Relaxed surfaces of YbW4C4 (I4/m)

Miller indices refer to the conventional cell with roughly a = 8.4 Å, c = 3.2 Å. A slab's termination, or an adsorbate's site, needn't be the most stable one. Unless it was free, the lattice is the bulk crystal's, which may come from another functional.

A (110) slab (24 C, 24 W and 6 Yb atoms), relaxed in r2SCAN:
54
Lattice="6.1186 0 0 -1.6907 6.2065 0 0 0 32.9504" pbc="T T F"
Yb 4.156 6.13 7.903
C 3.609 0.939 8.41
C 2.699 4.121 8.457
W 2.293 2.272 9.123
W 1.358 5.396 9.185
C 0.33 1.737 9.509
C -0.581 4.857 9.518
W 4.608 1.283 10.327
W 3.755 4.329 10.334
W 0.26 3.393 10.9
W 1.095 0.308 10.951
C 4.56 2.911 11.685
C 3.701 6.008 11.668
W 2.683 2.394 12.348
W 1.835 5.505 12.335
C 1.858 0.507 12.8
C 1.014 3.611 12.767
Yb 5.674 1.547 13.536
Yb 4.831 4.649 13.533
C 3.398 2.592 14.28
C 2.556 5.698 14.277
W 2.557 0.696 14.708
W 1.705 3.8 14.688
C -0.118 3.303 15.449
C 0.729 0.198 15.459
W 4.156 2.794 16.158
W 3.31 5.907 16.157
W 0.694 1.861 16.792
W -0.15 4.955 16.793
C 4.969 1.352 17.501
C 4.122 4.457 17.491
W 2.294 3.959 18.243
W 3.145 0.855 18.263
C 1.453 2.062 18.67
C 0.603 5.163 18.673
Yb 0.019 0.006 19.418
Yb -0.823 3.108 19.414
C 3.837 1.044 20.183
C 2.993 4.148 20.15
W 2.168 2.261 20.603
W 1.325 5.356 20.616
C 0.29 1.744 21.266
C -0.541 4.853 21.283
W 3.755 4.346 21.999
W 4.591 1.262 22.05
W 1.095 0.326 22.616
W 0.242 3.371 22.623
C 4.52 2.918 23.442
C 3.741 6.004 23.432
W 2.557 2.383 23.827
W 1.801 5.465 23.766
C 2.151 0.533 24.494
C 1.242 3.716 24.54
Yb -0.996 4.731 25.047

A (110) slab (12 C, 12 W and 3 Yb atoms), relaxed in r2SCAN with the first 13 atoms held:
27
Lattice="3.2163 0 0 1.6082 5.9035 0 0 0 32.198" pbc="T T F"
W 1.608 3.27 12.368
C 3.216 1.931 12.771
Yb 1.608 0 13.523
C 1.608 3.973 14.276
W 3.216 2.633 14.679
C 3.216 0.752 15.454
W 1.608 4.748 16.157
W 1.608 1.155 16.794
C 3.216 5.151 17.496
W 3.216 3.27 18.272
C 1.608 1.931 18.675
Yb 0 0 19.427
C 3.216 3.973 20.179
Yb 1.608 5.723 7.862
C 3.217 3.843 8.299
W 1.608 2.836 9.089
C 1.608 0.777 9.457
W 3.217 4.775 10.34
W 3.217 1.176 10.894
C 1.608 5.205 11.688
W 1.608 2.658 20.617
C 1.608 0.756 21.322
W 3.216 4.781 22.027
W 3.216 1.147 22.663
C 1.608 5.146 23.321
W 1.607 3.163 23.798
C 3.216 2.254 24.419

A (130) slab (16 C, 16 W and 4 Yb atoms), relaxed in r2SCAN:
36
Lattice="3.2163 0 0 1.6082 13.2006 0 0 0 24.7633" pbc="T T F"
C 3.216 2.8 7.746
W 3.216 0.841 7.873
C 1.608 6.038 8.005
W 3.216 4.796 8.128
Yb 3.216 8.011 8.534
C 1.608 10.09 8.56
C 1.608 0.186 8.854
W 3.216 11.254 8.954
W 1.608 2.608 9.234
W 1.608 5.667 10.239
C 1.608 7.739 10.407
W 1.608 9.758 10.825
C 3.216 11.21 10.919
Yb 3.216 0.059 11.031
C 1.608 2.063 11.225
W 3.216 3.44 11.504
C 3.216 5.45 11.632
W 3.216 7.496 11.833
W 3.216 10.985 12.93
C 3.216 13.031 13.131
W 1.608 1.841 13.26
C 3.216 3.217 13.539
Yb 1.608 5.221 13.732
C 3.216 7.271 13.844
W 1.608 8.723 13.938
C 1.608 10.742 14.357
W 1.608 12.814 14.524
W 3.216 2.672 15.529
W 3.216 7.226 15.809
C 3.216 5.094 15.91
C 1.608 8.391 16.203
Yb 3.216 10.47 16.229
W 1.608 0.484 16.635
C 1.608 12.442 16.758
W 1.608 4.439 16.89
C 1.608 2.48 17.017

A (100) slab (24 C, 24 W and 6 Yb atoms), relaxed in r2SCAN:
54
Lattice="6.4327 0 0 0 8.3488 0 0 0 27.7632" pbc="T T F"
Yb 6.43 0.252 7.814
C 1.561 2.093 8.49
C 4.867 2.09 8.489
W 1.404 5.748 8.853
W 5.026 5.747 8.853
W 3.216 3.04 9.134
W 6.427 3.076 9.229
C 1.591 7.595 9.426
C 4.837 7.597 9.416
C 3.214 5.061 9.605
C 0.001 5.041 10.087
W 1.602 1.034 10.43
W 4.829 1.026 10.441
W 3.22 6.952 10.671
W 6.425 7.079 10.869
C 3.217 2.364 10.983
C 6.431 2.321 11.05
Yb 1.604 4.218 11.82
Yb 4.827 4.214 11.818
C 3.218 6.074 12.544
C 6.429 6.122 12.678
W 3.219 1.483 12.824
W 6.429 1.446 12.862
W 1.654 7.301 13.283
W 4.777 7.316 13.288
C 3.229 3.354 13.681
C 6.419 3.353 13.699
C 1.622 0.821 14.064
C 4.812 0.821 14.082
W 3.264 5.208 14.475
W 6.387 5.222 14.48
W 1.612 2.728 14.901
W 4.822 2.691 14.939
C 1.612 6.401 15.086
C 4.823 6.449 15.219
Yb 0.005 8.305 15.943
Yb 3.214 8.309 15.945
C 1.61 1.853 16.713
C 4.824 1.81 16.78
W 1.616 5.444 16.894
W 4.821 5.571 17.093
W 0.006 3.14 17.333
W 3.212 3.148 17.322
C 1.607 7.482 17.676
C 4.827 7.463 18.158
C 0.017 4.928 18.337
C 3.204 4.926 18.347
W 1.614 1.098 18.534
W 4.825 1.135 18.629
W 0.204 6.775 18.91
W 3.015 6.776 18.91
C 0.047 2.082 19.273
C 3.174 2.084 19.274
Yb 1.611 3.922 19.949

A (121) slab (20 C, 20 W and 5 Yb atoms), relaxed in r2SCAN:
45
Lattice="6.1186 0 0 1.268 7.5179 0 0 0 27.559" pbc="T T F"
C 3.828 5.618 7.71
C 0.3 0.542 8.667
Yb 6.403 5.649 8.733
C 5.5 3.363 8.88
W 3.354 7.053 8.9
W 4.603 1.442 8.987
W 3.56 4.179 8.983
W 1.186 2.414 9.142
C 5.109 7.447 10.074
C 2.714 5.688 10.233
W 5.358 3.152 11.107
C 1.118 2.338 11.191
W 2.963 1.459 11.32
Yb 7.371 7.489 11.342
W 4.433 6.08 11.42
W 1.929 4.307 11.492
C 6.21 5.114 11.458
C 4.669 1.884 12.516
C 2.253 0.065 12.632
C 1.985 4.274 13.614
W 6.254 5.163 13.612
W 4 0.449 13.793
Yb 0.845 1.921 13.779
W 3.809 3.394 13.766
W 2.823 6.198 13.947
C 7.092 7.087 13.945
C 5.556 3.778 14.927
C 3.141 1.959 15.043
W 4.644 5.281 16.139
C 2.867 6.247 16.101
W 7.149 7.054 16.067
W 4.846 2.384 16.239
Yb 1.707 3.871 16.217
C 0.573 1.505 16.368
W 2.451 0.691 16.452
C 6.363 5.673 17.326
C 3.968 3.913 17.485
W 0.505 1.429 18.417
W 3.206 2.4 18.572
W 5.518 7.182 18.576
C 2.309 0.48 18.679
W 5.723 4.308 18.659
Yb 2.674 5.711 18.826
C 1.391 3.301 18.892
C 5.249 5.743 19.849

A (101) slab (32 C, 32 W and 8 Yb atoms), relaxed in r2SCAN:
72
Lattice="6.1186 0 0 -0.8454 12.208 0 0 0 27.2453" pbc="T T F"
Yb 5.984 0.122 7.707
C 3.669 0.954 8.189
C 3.254 7.138 8.394
W 4.078 8.963 8.411
W 4.451 2.812 8.455
C 0.245 2.338 8.739
C -0.165 8.529 8.798
W 2.805 5.28 8.921
W 2.357 11.347 8.912
C 4.627 4.664 9.382
C 4.193 10.803 9.415
W 2.106 1.728 9.476
W 1.627 7.858 9.515
C 0.99 5.912 9.728
C 0.556 12.015 9.729
W 0.314 4.01 10.037
W -0.152 10.14 10.135
Yb 4.905 6.854 10.475
Yb 5.278 0.785 10.716
W 3.75 3.594 11.098
W 3.318 9.699 11.114
C 2.96 1.779 11.436
C 2.55 7.871 11.438
W 1.95 5.949 11.663
W 1.493 12.068 11.677
C 5.609 3.119 11.809
C 5.152 9.182 11.846
C 3.707 5.324 12.416
C 3.268 11.435 12.419
W 1.276 2.479 12.512
W 0.846 8.559 12.508
C 0.621 0.574 12.793
C 0.213 6.651 12.767
W 5.552 4.809 13.07
W 5.128 10.921 13.082
Yb 4.018 7.664 13.567
Yb 4.415 1.595 13.679
W 2.881 4.45 14.175
W 2.46 10.547 14.164
C 2.101 2.609 14.478
C 1.694 8.685 14.452
W 1.468 0.7 14.737
W 1.038 6.78 14.733
C 4.726 3.935 14.829
C 4.319 10.033 14.826
C 3.281 0.077 15.399
C 2.824 6.141 15.437
W 0.365 3.31 15.582
W -0.024 9.399 15.568
C 5.883 1.389 15.807
C 5.473 7.48 15.809
W 4.683 5.665 16.147
W 4.27 11.769 16.131
Yb 3.155 8.474 16.529
Yb 3.528 2.405 16.77
W 1.621 11.328 17.111
W 2.001 5.249 17.208
C 1.324 3.348 17.518
C 0.914 9.453 17.516
W 0.688 1.401 17.73
W 0.209 7.531 17.77
C 3.394 10.664 17.83
C 3.806 4.596 17.863
W 5.628 3.979 18.325
W 5.231 10.121 18.334
C 2.479 0.731 18.447
C 2.07 6.922 18.506
W 4.355 0.297 18.835
W 3.982 6.448 18.791
C 5.179 2.122 18.851
C 4.764 8.306 19.056
Yb 2.449 9.137 19.538

A (120) slab (24 C, 24 W and 6 Yb atoms), relaxed in r2SCAN with the first 26 atoms held:
54
Lattice="3.2163 0 0 0 18.6684 0 0 0 26.3792" pbc="T T F"
W 0 0.062 11.088
C 0 16.698 11.151
C 1.608 13.271 11.25
W 0 14.669 11.292
W 0 7.733 11.416
Yb 0 11.201 11.354
C 1.608 9.131 11.457
W 0 3.672 11.62
C 0 5.704 11.557
C 1.608 3.63 13.018
W 1.608 5.662 12.955
C 0 0.203 13.117
W 1.608 1.601 13.159
Yb 1.608 16.802 13.221
W 1.608 13.334 13.282
C 0 14.732 13.324
C 1.608 11.304 13.423
W 1.608 9.272 13.486
W 0 11.263 14.821
C 0 9.231 14.884
C 1.608 5.803 14.984
W 0 7.201 15.026
W 0 0.266 15.149
Yb 0 3.734 15.087
C 1.608 1.664 15.191
C 0 16.905 15.29
C 1.608 16.494 7.629
C 0 13.207 7.768
Yb 0 18.423 7.769
W 0 11.277 8.024
W 0 15.255 8.047
C 0 7.708 9.242
C 1.608 11.064 9.248
W 1.608 13.209 9.216
C 0 3.488 9.374
W 1.608 8.95 9.451
C 1.608 0.206 9.617
Yb 1.608 5.614 9.583
W 1.608 2.313 9.744
W 1.608 16.746 9.794
W 0 14.82 15.342
W 1.608 12.629 16.622
C 1.608 14.706 16.659
W 1.608 16.767 16.655
Yb 1.608 9.339 16.862
W 1.608 6.061 17.003
C 0 11.464 17.033
W 1.608 1.914 17.2
C 1.608 3.966 17.167
C 0 7.3 17.205
W 0 18.537 18.275
W 0 3.852 18.418
C 0 1.913 18.623
C 1.608 17.454 18.57

A (121) slab (40 C, 40 W and 10 Yb atoms), relaxed in r2SCAN:
90
Lattice="7.6241 0 0 -2.0353 12.0667 0 0 0 27.559" pbc="T T F"
C 5.184 3.053 7.7
C 1.723 3.568 8.232
C -1.482 11.81 8.542
C -0.53 5.864 8.656
Yb 5.656 0.589 8.757
Yb 4.553 6.633 8.849
C 2.14 7.299 8.821
C 3.22 1.084 8.937
W 1.174 1.725 8.922
W 3.662 3.101 8.943
W 6.454 3.857 8.883
W 0.039 7.82 8.915
W 5.488 9.954 9
W 1.423 5.372 9.06
W 2.516 9.285 9.229
W 0.486 11.278 9.184
C 7.181 2.213 10.053
C 6.1 8.236 10.06
C 4.998 4.3 10.183
C 4.017 10.465 10.178
W 3.002 1.279 11.129
C 1.488 5.301 11.12
W 2.024 7.347 11.096
C 0.414 11.374 11.226
W 0.875 3.352 11.334
Yb -1.022 6.053 11.331
W -0.116 9.389 11.282
Yb 7.585 0.016 11.368
W 5.69 2.686 11.401
W 4.65 8.736 11.407
C 5.054 0.771 11.505
W 3.539 4.858 11.484
C 4.07 6.799 11.458
W 2.512 10.858 11.518
C 1.597 1.77 12.512
C 0.611 7.771 12.487
C -0.59 3.839 12.619
C -1.597 9.81 12.638
W 5.117 0.715 13.64
C 3.528 4.781 13.6
W 4.095 6.758 13.61
W 1.965 8.862 13.742
C 2.484 10.827 13.665
W 0.071 2.176 13.817
W 2.926 2.844 13.761
Yb 1.018 5.519 13.779
W -0.891 8.195 13.798
Yb 0 11.553 13.779
C 7.175 0.212 13.894
W 5.564 4.28 13.949
W 4.542 10.324 13.919
C 6.131 6.258 13.959
C 3.632 1.229 14.921
C 2.626 7.2 14.94
C 0.438 9.269 15.047
C 1.424 3.268 15.071
W 7.148 0.181 16.041
C 5.59 4.239 16.101
W 6.121 6.181 16.075
C 4.605 10.268 16.054
W 5.009 2.303 16.152
Yb 3.057 4.986 16.228
W 1.161 7.687 16.225
W 3.97 8.353 16.158
Yb 2.074 11.022 16.191
W 2.151 1.65 16.277
C -0.414 11.732 16.332
C 0.547 5.737 16.439
W -0.967 9.759 16.43
W 0.011 3.691 16.463
C 5.643 0.574 17.381
C 4.661 6.739 17.376
C 3.559 2.803 17.499
C 2.478 8.826 17.506
W 7.143 1.754 18.33
W -0.486 11.828 18.375
W 0.612 5.667 18.499
W 4.172 1.085 18.559
W 1.996 3.219 18.644
W 5.997 7.938 18.616
W 0.861 9.314 18.637
C -1.185 9.955 18.622
C -0.105 3.74 18.738
Yb 5.106 4.406 18.71
W 3.205 7.182 18.676
Yb 4.004 10.45 18.802
C 2.565 5.175 18.903
C 1.482 11.295 19.017
C 0.313 7.47 19.327
C 4.475 7.985 19.859
